Relaxed surfaces of NaBiTiO4 (Pca21)

Miller indices refer to the conventional cell with roughly a = 5.3 Å, b = 13.0 Å, c = 5.3 Å. A slab's termination, or an adsorbate's site, needn't be the most stable one. Unless it was free, the lattice is the bulk crystal's, which may come from another functional.

A (010) slab (4 Bi, 4 Na, 16 O and 4 Ti atoms), relaxed in r2SCAN+rVV10:
28
Lattice="5.2741 0 0 0 5.3111 0 0 0 25.701" pbc="T T F"
O 0.475 0.936 7.653
O 2.163 3.592 7.653
Bi 2.562 1.447 7.827
Bi 0.075 4.103 7.827
O 3.682 0.021 9.372
O 4.229 2.677 9.372
O 1.734 1.999 9.779
O 0.903 4.654 9.779
Ti 5.263 1.141 9.936
Ti 2.648 3.797 9.936
O 5.093 1.22 11.658
O 2.818 3.875 11.658
Na 2.675 1.103 11.778
Na 5.236 3.758 11.778
Na 0.038 1.103 13.923
Na 2.599 3.758 13.923
O 2.456 1.22 14.043
O 0.181 3.875 14.043
Ti 2.626 1.141 15.765
Ti 0.011 3.797 15.765
O 4.371 1.999 15.922
O 3.54 4.654 15.922
O 1.045 0.021 16.329
O 1.592 2.677 16.329
Bi 5.199 1.447 17.874
Bi 2.712 4.103 17.874
O 3.112 0.936 18.048
O 4.8 3.592 18.048

A (010) slab (8 Bi, 8 Na, 32 O and 8 Ti atoms), relaxed in r2SCAN+rVV10 with the first 28 atoms held:
56
Lattice="5.2741 0 0 0 5.3111 0 0 0 38.8107" pbc="T T F"
Na 0.016 1.125 13.954
O 2.487 1.18 14.011
O 0.15 3.836 14.011
Na 2.621 3.78 13.954
Ti 2.606 1.136 15.732
Ti 0.031 3.792 15.732
O 4.27 2.093 16.007
O 3.641 4.748 16.007
O 1.547 2.644 16.27
O 1.09 5.299 16.27
Bi 5.197 1.413 17.917
Bi 2.714 4.069 17.917
O 3.06 0.931 18.291
O 4.852 3.586 18.291
O 0.423 0.931 20.52
O 2.214 3.586 20.52
Bi 2.56 1.413 20.894
Bi 0.077 4.069 20.894
O 4.184 2.644 22.541
O 3.727 5.299 22.541
O 1.633 2.093 22.803
O 1.004 4.748 22.803
Ti 5.244 1.136 23.079
Ti 2.668 3.792 23.079
O 5.124 1.18 24.8
O 2.787 3.836 24.8
Na 2.653 1.125 24.857
Na 5.258 3.78 24.857
O 0.469 0.925 7.648
O 2.168 3.58 7.648
Bi 2.557 1.436 7.829
Bi 0.08 4.092 7.829
O 3.683 0.01 9.382
O 4.228 2.666 9.382
O 1.731 1.99 9.775
O 0.906 4.646 9.775
Ti 5.261 1.131 9.941
Ti 2.65 3.786 9.941
O 5.102 1.204 11.665
O 2.809 3.86 11.665
Na 2.676 1.095 11.762
Na 5.235 3.75 11.762
Na 0.039 1.095 27.049
Na 2.598 3.75 27.049
O 2.465 1.204 27.146
O 0.172 3.86 27.146
Ti 2.624 1.131 28.869
Ti 0.013 3.786 28.869
O 4.368 1.99 29.036
O 3.543 4.646 29.036
O 1.046 0.01 29.429
O 1.591 2.666 29.429
Bi 5.194 1.436 30.982
Bi 2.717 4.092 30.982
O 3.107 0.925 31.163
O 4.805 3.58 31.163
